Relaxed surfaces of Ag2ThZn2As2SiO12 (I41/acd)

Miller indices refer to the conventional cell with roughly a = 12.4 Å, c = 12.3 Å. A slab's termination, or an adsorbate's site, needn't be the most stable one. Unless it was free, the lattice is the bulk crystal's, which may come from another functional.

A (110) slab (16 Ag, 16 As, 96 O, 8 Si, 8 Th and 16 Zn atoms), relaxed in r2SCAN with the first 108 atoms held:
160
Lattice="10.816 0 0 -3.7157 10.1577 0 0 0 35.5501" pbc="T T F"
O -0.061 3.024 12.055
O 1.753 7.133 12.055
Ag 9.87 0.661 12.242
O 5.506 3.135 12.166
As -0.95 4.444 12.196
As 2.642 5.713 12.196
O 7.002 7.022 12.166
Ag 2.638 9.496 12.242
O 2.929 2.309 12.804
O -1.237 7.849 12.804
O 7.601 1.449 12.871
O 4.908 8.709 12.871
Th 2.704 0 13.304
Si 4.479 2.539 13.304
Th 6.254 5.079 13.304
Si -2.787 7.618 13.304
O -0.69 5.061 13.738
O 2.382 5.096 13.738
O 4.795 1.005 13.805
O -3.103 9.153 13.805
As 8.091 1.905 14.413
Ag 0.829 3.201 14.366
O 4.686 3.709 14.443
O 7.822 6.449 14.443
Ag 0.863 6.957 14.366
As 4.417 8.253 14.413
O 9.73 1.558 14.553
O 2.779 8.6 14.553
O 7.715 3.57 14.67
O 4.793 6.588 14.67
O 1.813 1.11 15.366
O -0.121 9.047 15.366
Zn 0 0 15.521
Zn 5.408 0 15.521
Zn -1.858 5.079 15.521
Zn 3.55 5.079 15.521
O 7.221 1.11 15.675
O 5.287 9.047 15.675
O 2.307 3.57 16.371
O -0.615 6.588 16.371
O 4.322 1.558 16.488
O -2.629 8.6 16.488
As 2.683 1.905 16.628
O -0.722 3.709 16.598
O 2.414 6.449 16.598
As -0.991 8.253 16.628
Ag 6.237 3.201 16.675
Ag 6.271 6.957 16.675
O 10.203 1.005 17.236
O 2.305 9.153 17.236
O 4.718 5.061 17.303
O 7.79 5.096 17.303
Th 8.112 0 17.737
Si -0.929 2.539 17.737
Th 0.846 5.079 17.737
Si 2.621 7.618 17.737
O 2.193 1.449 18.17
O 8.337 2.309 18.237
O 4.171 7.849 18.237
O -0.5 8.709 18.17
Ag 4.462 0.661 18.799
As 4.458 4.444 18.845
As 8.05 5.713 18.845
Ag -2.77 9.496 18.799
O 0.098 3.135 18.875
O 1.594 7.022 18.875
O 5.347 3.024 18.986
O 7.161 7.133 18.986
O 2.765 4.225 19.103
O -1.073 5.932 19.103
O 6.763 0.455 19.799
O 5.745 9.703 19.799
Zn 1.775 2.539 19.953
Zn 7.183 2.539 19.953
Zn -0.083 7.618 19.953
Zn 5.325 7.618 19.953
O 7.603 4.624 20.108
O 4.906 5.534 20.108
O 0.785 0.854 20.803
O 0.907 9.304 20.803
O 9.019 2.054 20.92
O 3.489 8.103 20.92
O 3.452 1.943 21.031
O -1.759 8.214 21.031
As 9.908 0.635 21.061
Ag -0.912 4.418 21.107
Ag 2.604 5.74 21.107
As 2.6 9.523 21.061
O 6.029 2.77 21.669
O 1.357 3.63 21.736
O 0.335 6.528 21.736
O 6.479 7.388 21.669
Th 2.704 0 22.169
Si 4.479 2.539 22.169
Th 6.254 5.079 22.169
Si -2.787 7.618 22.169
O 9.648 0.018 22.603
O 2.86 10.14 22.603
O 4.163 4.074 22.67
O 8.345 6.083 22.67
Ag 8.129 1.878 23.231
Ag 4.379 8.28 23.231
O 4.272 1.37 23.308
As 0.867 3.174 23.278
As 0.825 6.984 23.278
O -2.58 8.788 23.308
O -0.772 3.521 23.418
O 2.464 6.637 23.418
O 0.465 0.541 8.709
O 1.227 9.617 8.709
Ag 2.239 1.563 8.994
Ag -0.547 8.595 8.994
O 4.123 2.047 9.657
O -2.431 8.11 9.657
As 4.94 0.595 9.952
As -3.247 9.563 9.952
O 6.56 0.976 10.297
O 5.949 9.181 10.297
O 2.272 4.649 10.962
O -0.579 5.508 10.962
O 1.209 0.234 11.325
Zn 7.134 2.484 11.288
Zn 1.773 2.851 11.31
Zn -0.081 7.307 11.31
Zn 5.374 7.674 11.288
O 0.483 9.924 11.325
O 8.17 4.077 11.951
O 4.338 6.08 11.951
O 1.248 1.511 23.508
O 0.444 8.647 23.508
Zn 10.791 0.049 24.234
Zn 1.717 10.108 24.234
O 7.053 3.861 24.265
O 5.455 6.296 24.265
Zn 3.579 5.056 24.385
Zn 8.929 5.102 24.385
O 1.733 4.004 24.506
O -0.041 6.153 24.506
O 6.486 1.402 25.355
O 4.499 3.498 25.36
O 8.009 6.659 25.36
O 6.022 8.756 25.355
O 9.865 1.336 25.467
As 6.12 3.104 25.529
As 6.389 7.053 25.529
O 2.644 8.822 25.467
O -1.349 4.051 26.131
O 3.041 6.107 26.131
Th 0.846 5.079 26.397
Th 8.112 0 26.572
Si -0.879 2.509 26.65
Si 2.571 7.648 26.65
O 6.525 3.48 27.104
O 5.983 6.678 27.104
O 0.584 2.966 27.186
O 1.108 7.192 27.186
Ag 4.585 4.901 27.459
Ag 7.923 5.256 27.459
O 8.917 1.761 27.682
O 3.591 8.396 27.682

A (110) slab (16 Ag, 16 As, 96 O, 8 Si, 8 Th and 16 Zn atoms), relaxed in r2SCAN with the first 88 atoms held:
160
Lattice="10.816 0 0 -3.7157 10.1577 0 0 0 33.3499" pbc="T T F"
O 7.145 3.969 12.088
O 5.363 6.189 12.088
Zn 0 0 12.242
Zn 5.408 0 12.242
Zn -1.858 5.079 12.242
Zn 3.55 5.079 12.242
O 1.737 3.969 12.397
O -0.045 6.189 12.397
O 6.651 1.509 13.093
O 5.857 8.649 13.093
O 4.636 3.521 13.21
O 7.872 6.637 13.21
O 9.68 1.37 13.32
O 2.828 8.788 13.32
Ag 2.721 1.878 13.397
As 6.275 3.174 13.35
As 6.233 6.984 13.35
Ag -1.029 8.28 13.397
O 4.24 0.018 14.025
O -1.245 4.074 13.958
O 2.937 6.083 13.958
O -2.548 10.14 14.025
Th 8.112 0 14.459
Si -0.929 2.539 14.459
Th 0.846 5.079 14.459
Si 2.621 7.618 14.459
O 6.765 3.63 14.892
O 5.743 6.528 14.892
O 0.621 2.77 14.959
O 1.071 7.388 14.959
Ag 4.496 4.418 15.521
Ag 8.012 5.74 15.521
As 4.5 0.635 15.567
O 8.86 1.943 15.597
O 3.649 8.214 15.597
As -2.808 9.523 15.567
O 3.611 2.054 15.708
O -1.919 8.103 15.708
O 6.193 0.854 15.825
O 6.315 9.304 15.825
O 2.195 4.624 16.52
O -0.502 5.534 16.52
Zn 1.775 2.539 16.675
Zn 7.183 2.539 16.675
Zn -0.083 7.618 16.675
Zn 5.325 7.618 16.675
O 1.355 0.455 16.829
O 0.337 9.703 16.829
O 8.173 4.225 17.525
O 4.335 5.932 17.525
O -0.061 3.024 17.642
O 1.753 7.133 17.642
Ag 9.87 0.661 17.829
O 5.506 3.135 17.753
As -0.95 4.444 17.783
As 2.642 5.713 17.783
O 7.002 7.022 17.753
Ag 2.638 9.496 17.829
O 2.929 2.309 18.391
O -1.237 7.849 18.391
O 7.601 1.449 18.458
O 4.908 8.709 18.458
Th 2.704 0 18.891
Si 4.479 2.539 18.891
Th 6.254 5.079 18.891
Si -2.787 7.618 18.891
O -0.69 5.061 19.325
O 2.382 5.096 19.325
O 4.795 1.005 19.392
O -3.103 9.153 19.392
As 8.091 1.905 20
Ag 0.829 3.201 19.953
O 4.686 3.709 20.03
O 7.822 6.449 20.03
Ag 0.863 6.957 19.953
As 4.417 8.253 20
O 9.73 1.558 20.14
O 2.779 8.6 20.14
O 7.715 3.57 20.257
O 4.793 6.588 20.257
O 1.813 1.11 20.953
O -0.121 9.047 20.953
Zn 0 0 21.107
Zn 5.408 0 21.107
Zn -1.858 5.079 21.107
Zn 3.55 5.079 21.107
O 7.221 1.11 21.262
O 5.287 9.047 21.262
O 1.956 6.986 7.82
O 8.788 0.627 8.029
As 2.388 8.706 7.967
Zn -0.029 7.406 8.238
O 7.889 4.032 8.32
O 0.73 9.259 8.294
Zn 7.8 2.174 8.474
O 0.633 0.636 8.665
O -1.759 8.191 8.663
Ag -0.856 4.283 8.769
O 4.763 5.992 8.772
O 3.598 1.994 8.854
Ag 2.872 5.221 9.001
As 9.954 0.02 9.08
O 6.466 8.428 9.115
O 3.275 9.019 9.366
O 1.27 3.833 9.546
Th 2.722 0.147 9.643
O 6.152 2.467 9.602
Th 6.316 4.922 9.733
O 0.04 6.332 9.809
Si -2.881 7.936 9.812
Si 4.591 2.396 10.055
O 7.864 6.435 10.336
O 4.244 3.921 10.561
O 9.474 0.274 10.686
Ag 4.371 7.825 10.733
O -2.535 9.019 10.986
O 4.35 1.198 11.142
Ag 8.209 2.005 11.134
As 0.869 3.251 11.087
As 0.821 6.968 11.144
O 2.447 6.529 11.186
O 1.272 1.608 11.269
O -0.787 3.582 11.258
O 0.571 8.648 11.272
O 2.429 3.569 22.078
O -0.586 6.687 22.081
O -2.645 8.661 22.091
O 4.305 1.451 22.164
As 2.679 1.889 22.206
O 2.493 6.277 22.208
Ag 6.351 7.083 22.216
As -0.989 8.329 22.263
O -0.677 3.94 22.364
Ag 6.228 2.747 22.617
O 7.616 5.353 22.664
O 2.386 8.999 22.789
O 9.722 1.356 23.014
Si 2.733 7.475 23.295
O 1.898 1.253 23.541
Si -1.023 2.857 23.538
Th 4.458 10 23.617
Th 0.864 5.226 23.707
O 4.294 7.546 23.747
O -0.588 8.912 23.804
O 5.133 3.941 23.984
O 8.324 3.35 24.234
Ag 4.73 0.142 24.349
As 8.096 5.099 24.269
O 1.74 7.073 24.495
O 6.62 0.913 24.578
Ag -2.714 9.361 24.58
O 0.099 3.112 24.686
O -1.225 5.715 24.685
Zn 5.942 7.253 24.876
O 6.031 9.111 25.03
Zn 1.829 2.327 25.112
O 2.587 4.18 25.056
O 6.93 5.705 25.321
As 4.246 3.628 25.383
O 3.814 1.907 25.53

A (100) slab (16 Ag, 16 As, 96 O, 8 Si, 8 Th and 16 Zn atoms), relaxed in r2SCAN with the first 60 atoms held:
160
Lattice="12.3932 0 0 0 12.5369 0 0 0 27.7492" pbc="T T F"
O 4.248 0.71 12.02
O 10.444 5.558 12.02
O 8.145 6.979 12.02
O 1.949 11.826 12.02
O 0.472 1.975 12.061
O 6.669 4.293 12.061
O 11.921 8.244 12.061
O 5.724 10.562 12.061
Zn 0 0 12.512
Zn 6.197 0 12.512
Si 1.549 3.134 12.512
Th 4.647 3.134 12.512
Si 7.746 3.134 12.512
Th 10.844 3.134 12.512
Zn 0 6.268 12.512
Zn 6.197 6.268 12.512
Th 1.549 9.403 12.512
Si 4.647 9.403 12.512
Th 7.746 9.403 12.512
Si 10.844 9.403 12.512
O 10.444 0.71 13.004
O 6.669 1.975 12.963
O 0.472 4.293 12.963
O 4.248 5.558 13.004
O 1.949 6.979 13.004
O 5.724 8.244 12.963
O 11.921 10.562 12.963
O 8.145 11.826 13.004
O 2.626 2.683 13.671
O 8.823 3.585 13.671
O 9.767 8.952 13.671
O 3.57 9.854 13.671
Ag 3.098 0 14.144
As 9.295 0 14.078
As 3.098 6.268 14.078
Ag 9.295 6.268 14.144
O 0.655 0.577 14.456
O 6.851 5.692 14.456
O 11.739 6.845 14.456
O 5.542 11.96 14.456
O 11.244 2.642 14.936
O 5.047 3.626 14.936
O 1.15 8.911 14.936
O 7.346 9.895 14.936
O 8.64 1.19 15.069
O 2.444 5.079 15.069
O 3.753 7.458 15.069
O 9.949 11.347 15.069
Ag 6.197 1.502 15.646
As 0 1.568 15.646
Zn 3.098 3.134 15.646
Zn 9.295 3.134 15.646
As 6.197 4.701 15.646
Ag 0 4.767 15.646
As 0 7.836 15.646
Ag 6.197 7.77 15.646
Zn 3.098 9.403 15.646
Zn 9.295 9.403 15.646
Ag 0 11.035 15.646
As 6.197 10.969 15.646
As 9.295 0 7.67
As 3.098 6.268 7.67
Ag 3.098 0 7.843
Ag 9.295 6.268 7.843
O 5.2 0.941 8.015
O 11.397 5.328 8.015
O 7.193 7.209 8.015
O 0.996 11.596 8.015
O 9.667 1.277 8.71
O 7.162 2.837 8.725
O 0.966 3.431 8.725
O 3.471 4.992 8.71
O 2.726 7.545 8.71
O 5.231 9.106 8.725
O 11.428 9.7 8.725
O 8.923 11.26 8.71
Ag 12.363 1.364 9.258
As 5.966 1.737 9.266
As 12.163 4.531 9.266
Ag 6.167 4.905 9.258
Ag 0.03 7.632 9.258
As 6.427 8.006 9.266
As 0.23 10.8 9.266
Ag 6.227 11.173 9.258
Zn 8.981 3.091 9.507
Zn 2.785 3.178 9.507
Zn 3.412 9.359 9.507
Zn 9.609 9.446 9.507
O 2.415 1.183 9.968
O 8.611 5.085 9.968
O 9.978 7.452 9.968
O 3.782 11.354 9.968
O 4.835 2.786 10.084
O 11.031 3.483 10.084
O 7.558 9.054 10.084
O 1.362 9.751 10.084
O 6.648 0.618 10.365
O 0.451 5.65 10.365
O 5.745 6.887 10.365
O 11.942 11.919 10.365
Ag 9.295 0 10.827
Ag 3.098 6.268 10.827
As 3.098 0 10.947
As 9.295 6.268 10.947
O 8.792 2.585 11.395
O 2.596 3.683 11.395
O 3.601 8.854 11.395
O 9.798 9.952 11.395
O 3.758 1.16 16.164
O 9.955 5.108 16.164
O 8.635 7.429 16.164
O 2.439 11.377 16.164
O 1.123 2.666 16.355
O 7.32 3.602 16.355
O 11.27 8.934 16.355
O 5.073 9.871 16.355
O 11.657 0.549 16.737
O 5.46 5.72 16.737
O 0.736 6.817 16.737
O 6.933 11.988 16.737
As 3.098 0 17.221
As 9.295 6.268 17.221
Ag 9.295 0 17.319
Ag 3.098 6.268 17.319
O 9.879 2.783 17.589
O 3.683 3.485 17.589
O 2.514 9.052 17.589
O 8.71 9.754 17.589
O 1.913 0.703 18.225
O 8.11 5.566 18.225
O 10.48 6.971 18.225
O 4.283 11.834 18.225
Zn 12.332 0.007 18.584
Zn 0.062 6.275 18.584
Zn 6.135 6.262 18.584
Zn 6.258 12.53 18.584
O 8.056 0.87 18.666
O 5.694 1.937 18.712
O 11.891 4.332 18.712
O 1.86 5.399 18.666
O 4.337 7.138 18.666
O 6.699 8.205 18.712
O 0.502 10.6 18.712
O 10.533 11.667 18.666
Th 1.639 3.139 18.802
Th 7.836 3.13 18.802
Th 4.557 9.398 18.802
Th 10.754 9.407 18.802
Si 10.855 3.066 18.911
Si 4.658 3.203 18.911
Si 1.538 9.334 18.911
Si 7.735 9.471 18.911
O 11.984 1.901 19.216
O 5.787 4.368 19.216
O 0.41 8.169 19.216
O 6.606 10.636 19.216
O 3.5 2.964 20.017
O 9.697 3.304 20.017
O 8.893 9.232 20.017
O 2.696 9.573 20.017

A (101) slab (16 Ag, 16 As, 96 O, 8 Si, 8 Th and 16 Zn atoms), relaxed in r2SCAN with the first 80 atoms held:
160
Lattice="10.816 0 0 -3.5501 10.2167 0 0 0 33.0293" pbc="T T F"
O 4.603 6.842 12.217
O -0.144 9.254 12.81
Zn 5.242 0.118 12.87
Zn 10.65 0.118 12.87
O 7.079 1.198 12.93
O 1.511 1.349 12.888
Zn 3.467 5.226 12.87
Zn 8.875 5.226 12.87
O 5.424 9.103 12.851
O 2.332 3.61 13.523
O -0.773 6.782 13.741
O -0.697 3.738 13.756
O 2.3 6.764 13.771
O 4.088 1.492 13.923
Ag 6.189 3.291 13.925
O -2.726 8.759 13.91
Si 2.538 2.041 13.971
Th 6.171 7.149 13.971
As -1.033 8.426 13.972
O 4.711 5.214 14.601
O 7.74 5.48 14.594
O 10.233 1.123 14.702
O 2.112 9.432 14.755
Ag 7.964 0.186 15.073
As 9.742 2.687 15.073
Ag 0.781 5.294 15.073
As 2.559 7.795 15.073
O 8.104 2.637 15.444
O 4.253 7.91 15.391
O -0.585 8.98 15.545
O 2.222 1.712 15.552
Th 4.313 0.778 16.175
O 5.204 3.119 16.236
As 4.334 4.609 16.174
Si 7.946 5.887 16.175
O 6.919 7.171 16.224
Ag -2.887 9.745 16.221
O -0.204 3.387 16.39
O 2.696 4.315 16.406
O 1.671 7.212 16.375
O -1.32 6.206 16.624
O 5.66 9.899 17.217
O 6.405 0.713 17.295
Zn 1.609 2.701 17.277
Zn 7.017 2.701 17.277
O 7.63 4.689 17.258
O 4.825 5.721 17.336
Zn -0.166 7.81 17.277
Zn 5.242 7.81 17.277
O 0.988 9.413 17.929
O 0.523 1.088 18.147
O 3.423 2.015 18.163
O -2.002 8.408 18.178
O 8.831 2.284 18.317
Ag 2.556 5.875 18.332
O 3.566 8.449 18.329
As 9.7 0.793 18.379
Th -1.095 4.624 18.378
Si 2.538 9.733 18.378
O 0.997 3.691 19.001
O 0.254 6.639 19.008
O 5.931 2.766 19.109
O 6.232 7.709 19.162
Ag 2.438 0.109 19.48
As 4.292 2.716 19.48
Ag 6.071 5.217 19.48
As 7.925 7.824 19.48
O 8.373 6.187 19.798
O 3.802 4.28 19.851
O 9.324 0.189 19.952
O 2.745 10.139 19.959
Ag 7.846 2.112 20.628
Si 0.681 3.362 20.582
O -0.869 3.911 20.63
O 2.395 6.861 20.643
As 0.702 7.193 20.581
Th 4.313 8.47 20.582
O 3.916 1.664 20.797
O 0.442 8.838 20.812
O -2.631 8.855 20.782
O 6.876 0.751 7.93
O 0.954 1.191 7.97
Ag 2.523 0.016 8.225
O 2.243 4.626 8.275
O 0.585 9.082 8.356
Zn 1.564 2.894 8.483
Zn 7.14 2.49 8.643
O -0.611 5.63 8.552
Zn 0.02 7.329 8.81
O 5.144 2.77 9.165
O 8.138 4.025 9.152
O 4.443 5.725 9.336
O 2.113 7.216 9.252
O 7.384 7.343 9.277
Zn 5.54 7.228 9.434
Th 2.499 9.79 9.414
Ag 10.292 0.795 9.488
O -0.144 3.172 9.535
Si -1.173 4.505 9.528
As 2.756 5.663 9.473
O 4.651 8.705 10.211
O 7.681 1.38 10.298
O 2.599 2.507 10.32
Ag 6.414 4.817 10.527
O -1.03 7.832 10.475
As 4.297 2.503 10.588
As -2.684 7.893 10.703
O 4.752 0.91 11.025
O -3.219 9.471 11.021
O -0.906 4.876 11.147
O 2.217 5.233 11.073
Th 0.763 3.288 11.743
As 8.031 1.998 11.819
O 4.66 3.671 11.771
Ag 0.871 7.265 11.795
Si 4.327 8.433 11.803
O 9.717 1.704 11.918
O 2.788 8.947 11.852
O 7.6 6.8 11.959
O 7.686 3.638 12.116
O 0.756 1.823 21.171
Zn 5.042 0.128 21.47
Zn 3.373 5.196 21.523
O 1.709 4.066 21.655
Zn 8.879 5.337 21.652
O -0.159 6.372 21.744
Zn 10.749 0.063 21.766
O 6.808 3.834 21.762
O 4.921 6.569 21.878
O 5.919 8.816 22.293
O 7.596 6.58 22.596
O 2.929 9.238 22.581
Si 6.128 7.263 22.799
O 4.213 3.97 22.947
Ag -1.035 8.449 22.882
O 3.889 0.408 23.053
Th 2.223 2.175 23.112
As 5.894 3.58 23.131
O 0.976 0.283 23.524
O 5.963 1.901 23.494
O -1.515 4.752 23.496
Ag 1.082 5.538 23.817
O 9.056 1.979 23.979
O 1.077 7.682 23.974
As 2.406 8.673 24.128
Si 4.736 1.074 24.277
O 0.629 3.374 24.381
O 5.988 7.067 24.395
As -1.102 3.388 24.52
O 6.418 4.355 24.513
Ag 3.903 5.85 24.481
Ag 5.157 9.968 24.702
O 3.68 2.055 24.938
Th 7.944 6.052 24.938
O 3.658 8.041 25.007
O -2.042 8.095 24.991
O 1.954 10.087 25.064
As -2.344 9.861 25.341
O 9.186 4.166 25.924
O 6.917 9.843 25.948

A (101) slab (16 Ag, 16 As, 96 O, 8 Si, 8 Th and 16 Zn atoms), relaxed in r2SCAN with the first 80 atoms held:
160
Lattice="10.816 0 0 -3.5501 10.2167 0 0 0 33.0293" pbc="T T F"
O 4.603 6.842 12.217
O -0.144 9.254 12.81
Zn 5.242 0.118 12.87
Zn 10.65 0.118 12.87
O 7.079 1.198 12.93
O 1.511 1.349 12.888
Zn 3.467 5.226 12.87
Zn 8.875 5.226 12.87
O 5.424 9.103 12.851
O 2.332 3.61 13.523
O -0.773 6.782 13.741
O -0.697 3.738 13.756
O 2.3 6.764 13.771
O 4.088 1.492 13.923
Ag 6.189 3.291 13.925
O -2.726 8.759 13.91
Si 2.538 2.041 13.971
Th 6.171 7.149 13.971
As -1.033 8.426 13.972
O 4.711 5.214 14.601
O 7.74 5.48 14.594
O 10.233 1.123 14.702
O 2.112 9.432 14.755
Ag 7.964 0.186 15.073
As 9.742 2.687 15.073
Ag 0.781 5.294 15.073
As 2.559 7.795 15.073
O 8.104 2.637 15.444
O 4.253 7.91 15.391
O -0.585 8.98 15.545
O 2.222 1.712 15.552
Th 4.313 0.778 16.175
O 5.204 3.119 16.236
As 4.334 4.609 16.174
Si 7.946 5.887 16.175
O 6.919 7.171 16.224
Ag -2.887 9.745 16.221
O -0.204 3.387 16.39
O 2.696 4.315 16.406
O 1.671 7.212 16.375
O -1.32 6.206 16.624
O 5.66 9.899 17.217
O 6.405 0.713 17.295
Zn 1.609 2.701 17.277
Zn 7.017 2.701 17.277
O 7.63 4.689 17.258
O 4.825 5.721 17.336
Zn -0.166 7.81 17.277
Zn 5.242 7.81 17.277
O 0.988 9.413 17.929
O 0.523 1.088 18.147
O 3.423 2.015 18.163
O -2.002 8.408 18.178
O 8.831 2.284 18.317
Ag 2.556 5.875 18.332
O 3.566 8.449 18.329
As 9.7 0.793 18.379
Th -1.095 4.624 18.378
Si 2.538 9.733 18.378
O 0.997 3.691 19.001
O 0.254 6.639 19.008
O 5.931 2.766 19.109
O 6.232 7.709 19.162
Ag 2.438 0.109 19.48
As 4.292 2.716 19.48
Ag 6.071 5.217 19.48
As 7.925 7.824 19.48
O 8.373 6.187 19.798
O 3.802 4.28 19.851
O 9.324 0.189 19.952
O 2.745 10.139 19.959
Ag 7.846 2.112 20.628
Si 0.681 3.362 20.582
O -0.869 3.911 20.63
O 2.395 6.861 20.643
As 0.702 7.193 20.581
Th 4.313 8.47 20.582
O 3.916 1.664 20.797
O 0.442 8.838 20.812
O -2.631 8.855 20.782
O 6.897 0.749 7.929
O 0.937 1.192 7.973
Ag 2.513 0.024 8.234
O 2.24 4.622 8.278
O 0.585 9.095 8.368
Zn 1.54 2.895 8.479
Zn 7.159 2.486 8.638
O -0.614 5.64 8.555
Zn 0.018 7.339 8.805
O 5.154 2.76 9.165
O 8.139 4.031 9.157
O 4.443 5.717 9.337
O 2.12 7.217 9.25
O 7.382 7.34 9.285
Zn 5.538 7.221 9.439
Th 2.501 9.79 9.408
Ag 10.233 0.752 9.452
O -0.147 3.183 9.543
Si -1.17 4.515 9.533
As 2.755 5.662 9.473
O 4.654 8.705 10.211
O 7.693 1.377 10.298
O 2.603 2.503 10.316
Ag 6.414 4.8 10.52
O -1.033 7.842 10.48
As 4.299 2.499 10.584
As -2.688 7.895 10.71
O 4.755 0.907 11.026
O -3.226 9.469 11.028
O 2.214 5.236 11.075
O -0.908 4.885 11.153
Th 0.761 3.283 11.736
As 8.034 1.997 11.821
O 4.664 3.671 11.766
Ag 0.866 7.267 11.792
Si 4.328 8.433 11.803
O 9.718 1.709 11.929
O 2.788 8.945 11.852
O 7.599 6.797 11.965
O 7.681 3.636 12.118
O 0.756 1.823 21.17
Zn 5.041 0.128 21.47
Zn 3.372 5.196 21.523
O 1.709 4.066 21.655
Zn 8.879 5.338 21.651
O -0.158 6.372 21.744
Zn 10.748 0.064 21.765
O 6.807 3.834 21.762
O 4.922 6.569 21.878
O 5.92 8.817 22.292
O 7.596 6.58 22.595
O 2.929 9.239 22.582
Si 6.129 7.263 22.798
O 4.212 3.969 22.946
Ag -1.039 8.448 22.879
O 3.89 0.41 23.053
Th 2.223 2.176 23.114
As 5.893 3.581 23.131
O 0.976 0.283 23.523
O 5.963 1.902 23.498
O -1.515 4.752 23.495
Ag 1.081 5.538 23.819
O 9.058 1.978 23.972
O 1.073 7.683 23.971
As 2.404 8.672 24.128
Si 4.736 1.074 24.278
O 0.629 3.375 24.381
O 5.989 7.069 24.395
As -1.103 3.386 24.518
O 6.415 4.359 24.513
Ag 3.904 5.849 24.478
Ag 5.157 9.963 24.698
O 3.679 2.055 24.94
Th 7.944 6.051 24.938
O 3.654 8.037 25.006
O -2.043 8.096 24.992
O 1.954 10.086 25.065
As -2.346 9.862 25.34
O 9.181 4.162 25.921
O 6.915 9.848 25.947

A (001) slab (16 Ag, 16 As, 96 O, 8 Si, 8 Th and 16 Zn atoms), relaxed in r2SCAN with the first 68 atoms held:
160
Lattice="12.5369 0 0 0 12.5369 0 0 0 28.6906" pbc="T T F"
Zn 0 0 12.058
Zn 6.268 0 12.058
Ag 3.134 1.502 12.058
As 9.403 1.568 12.058
As 3.134 4.701 12.058
Ag 9.403 4.767 12.058
Zn 0 6.268 12.058
Zn 6.268 6.268 12.058
Ag 3.134 7.77 12.058
As 9.403 7.836 12.058
As 3.134 10.969 12.058
Ag 9.403 11.035 12.058
O 5.817 1.975 12.53
O 6.719 4.293 12.53
O 0.451 8.244 12.53
O 12.086 10.562 12.53
O 8.213 0.577 12.712
O 4.324 5.692 12.712
O 10.592 6.845 12.712
O 1.945 11.96 12.712
O 10.113 2.642 13.207
O 2.424 3.626 13.207
O 8.692 8.911 13.207
O 3.845 9.895 13.207
Th 0 3.134 13.607
Si 6.268 3.134 13.607
Si 0 9.403 13.607
Th 6.268 9.403 13.607
O 12.045 0.71 14.007
O 0.492 5.558 14.007
O 6.76 6.979 14.007
O 5.777 11.826 14.007
O 3.711 1.19 14.502
O 8.826 5.079 14.502
O 2.557 7.458 14.502
O 9.979 11.347 14.502
O 7.427 2.683 14.684
O 5.11 3.585 14.684
O 11.378 8.952 14.684
O 1.159 9.854 14.684
Ag 1.632 0 15.156
As 4.702 0 15.156
Ag 7.901 0 15.156
As 10.97 0 15.156
Zn 3.134 3.134 15.156
Zn 9.403 3.134 15.156
As 1.567 6.268 15.156
Ag 4.636 6.268 15.156
As 7.835 6.268 15.156
Ag 10.904 6.268 15.156
Zn 3.134 9.403 15.156
Zn 9.403 9.403 15.156
O 1.159 2.683 15.628
O 11.378 3.585 15.628
O 5.11 8.952 15.628
O 7.427 9.854 15.628
O 9.979 1.19 15.811
O 2.557 5.079 15.811
O 8.826 7.458 15.811
O 3.711 11.347 15.811
O 5.777 0.71 16.306
O 6.76 5.558 16.306
O 0.492 6.979 16.306
O 12.045 11.826 16.306
Si 0 3.134 16.705
Th 6.268 3.134 16.705
Th 0 9.403 16.705
Si 6.268 9.403 16.705
O 6.544 0.283 7.192
O 5.993 5.986 7.192
O 12.262 6.551 7.192
O 0.275 12.254 7.192
Ag 10.809 0.004 7.846
Ag 1.728 6.265 7.846
Ag 7.997 6.272 7.846
Ag 4.54 12.533 7.846
O 7.717 2.622 8.449
O 4.82 3.647 8.449
O 11.089 8.89 8.449
O 1.448 9.915 8.449
As 7.379 0.906 8.471
As 5.158 5.363 8.471
As 11.427 7.174 8.471
As 1.11 11.631 8.471
O 8.951 0.361 8.785
O 3.586 5.908 8.785
O 9.854 6.629 8.785
O 2.682 12.176 8.785
Zn 9.587 2.397 9.151
Zn 2.95 3.871 9.151
Zn 9.219 8.666 9.151
Zn 3.318 10.14 9.151
O 11.3 2.794 9.495
O 1.237 3.474 9.495
O 7.506 9.063 9.495
O 5.031 9.743 9.495
O 6.433 0.848 9.923
O 6.104 5.421 9.923
O 12.373 7.116 9.923
O 0.164 11.689 9.923
Si 0 3.134 10.446
Si 6.268 9.403 10.446
Th 6.268 3.134 10.508
Th 0 9.403 10.508
O 8.654 2.659 10.964
O 3.883 3.61 10.964
O 10.152 8.927 10.964
O 2.385 9.878 10.964
O 10.542 0.541 11.386
O 1.995 5.727 11.386
O 8.264 6.809 11.386
O 4.273 11.996 11.386
O 0.415 1.957 11.59
O 12.122 4.311 11.59
O 5.854 8.226 11.59
O 6.683 10.579 11.59
O 3.679 2.414 17.275
O 8.858 3.855 17.275
O 2.59 8.682 17.275
O 9.947 10.123 17.275
O 1.696 0.35 17.608
O 10.841 5.918 17.608
O 4.573 6.619 17.608
O 7.964 12.187 17.608
O 12.055 2.014 17.845
O 0.482 4.255 17.845
O 6.75 8.282 17.845
O 5.787 10.523 17.845
Zn 5.961 0.045 18.148
Zn 6.576 6.224 18.148
Zn 0.307 6.313 18.148
Zn 12.23 12.492 18.148
As 2.911 1.289 18.296
As 9.626 4.98 18.296
As 3.357 7.557 18.296
As 9.18 11.248 18.296
O 6.296 1.902 18.631
O 6.241 4.367 18.631
O 12.509 8.17 18.631
O 0.027 10.635 18.631
O 4.006 0.167 18.993
O 8.53 6.102 18.993
O 2.262 6.435 18.993
O 10.275 12.37 18.993
O 1.956 2.166 19.503
O 10.581 4.103 19.503
O 4.313 8.434 19.503
O 8.224 10.371 19.503
Ag 8.949 1.542 19.68
Th 0 3.134 19.679
Ag 3.588 4.726 19.68
Ag 9.857 7.811 19.68
Th 6.268 9.403 19.679
Ag 2.68 10.995 19.68
Si 6.268 3.134 19.815
Si 0 9.403 19.815
O 7.667 2.975 20.567
O 4.87 3.294 20.567
O 11.138 9.243 20.567
O 1.399 9.562 20.567
